Relaxed point defects in Hf2Nb2Rh (I4/mmm)

Each is one defect in a periodic cell, named by the atoms that it adds and removes. Nearby atoms may have rearranged, and its site needn't be the most stable one. Unless it was free, the lattice is the bulk crystal's, which may come from another functional.

Li in place of one Hf atom (Hf19LiNb20Rh10), relaxed in r2SCAN:
50
Lattice="-4.9676 -1.6559 -8.3325 -3.3117 -9.9351 0 -9.9351 3.3117 0" pbc="T T T"
Rh -11.624 -5.006 -8.316
Rh -8.238 -5.001 -8.311
Rh -11.63 -1.622 -8.309
Rh -8.242 -1.616 -8.308
Hf -9.936 -3.31 -6.841
Hf -9.938 -9.934 -6.714
Hf -16.556 -6.623 -6.716
Hf -13.243 -6.624 -6.726
Hf -9.933 -6.617 -6.727
Hf -6.625 -6.622 -6.723
Hf -13.244 -3.314 -6.728
Hf -6.632 -3.312 -6.716
Hf -13.245 -0.004 -6.715
Hf -9.937 -0.006 -6.724
Nb -11.598 -8.27 -4.922
Nb -8.279 -8.295 -4.905
Nb -14.894 -4.961 -4.922
Nb -11.584 -4.961 -4.921
Nb -8.295 -4.969 -4.924
Nb -4.969 -4.954 -4.905
Nb -11.577 -1.675 -4.924
Nb -8.271 -1.662 -4.905
Nb -4.967 -1.657 -4.93
Nb -11.604 1.654 -4.905
Nb -6.615 -9.928 -3.437
Nb -13.262 -6.618 -3.408
Nb -9.939 -6.636 -3.407
Nb -6.623 -6.624 -3.407
Nb -13.242 -3.298 -3.409
Nb -9.921 -3.315 -3.413
Nb -6.633 -3.318 -3.439
Nb -3.303 -3.319 -3.439
Nb -9.936 -0.001 -3.407
Nb -6.632 0.011 -3.438
Hf -8.277 -8.301 -1.591
Hf -4.969 -8.277 -1.614
Hf -11.59 -4.966 -1.615
Hf -8.279 -4.969 -1.621
Hf -4.968 -4.945 -1.594
Hf -11.587 -1.655 -1.62
Hf -8.258 -1.653 -1.597
Hf -1.679 -1.658 -1.59
Hf -8.281 1.654 -1.617
Li -4.967 -1.654 -1.525
Rh -9.932 -6.624 -0.005
Rh -6.624 -6.622 -0.013
Rh -3.321 -6.629 -0.007
Rh -9.934 -3.303 -0.007
Rh -9.935 0.005 -0.011
Rh -9.936 3.302 -0.012
